Relaxed surfaces of LiAl2PS2 (Cmc21)

Miller indices refer to the conventional cell with roughly a = 3.8 Å, b = 20.3 Å, c = 6.2 Å. A slab's termination, or an adsorbate's site, needn't be the most stable one. Unless it was free, the lattice is the bulk crystal's, which may come from another functional.

A (010) slab (8 Al, 4 Li, 4 P and 8 S atoms), relaxed in r2SCAN:
24
Lattice="3.7697 0 0 0 6.2853 0 0 0 32.1481" pbc="T T F"
S 0 0.584 7.044
Li 0 2.936 7.32
Al 1.885 6.251 8.169
S 1.885 3.97 8.278
P 1.885 0.855 10.368
Al 1.885 3.228 10.419
Al 0 0.099 11.552
P 0 4.006 11.585
S 0 0.823 13.696
Al 0 3.083 13.753
S 1.885 3.78 14.859
Li 1.885 6.234 14.924
Li 1.885 3.091 17.224
S 1.885 0.637 17.289
Al 0 6.225 18.395
S 0 3.965 18.452
P 0 0.863 20.563
Al 0 3.242 20.596
Al 1.885 0.085 21.729
P 1.885 3.998 21.78
S 1.885 0.827 23.87
Al 1.885 3.108 23.979
Li 0 6.079 24.828
S 0 3.726 25.104
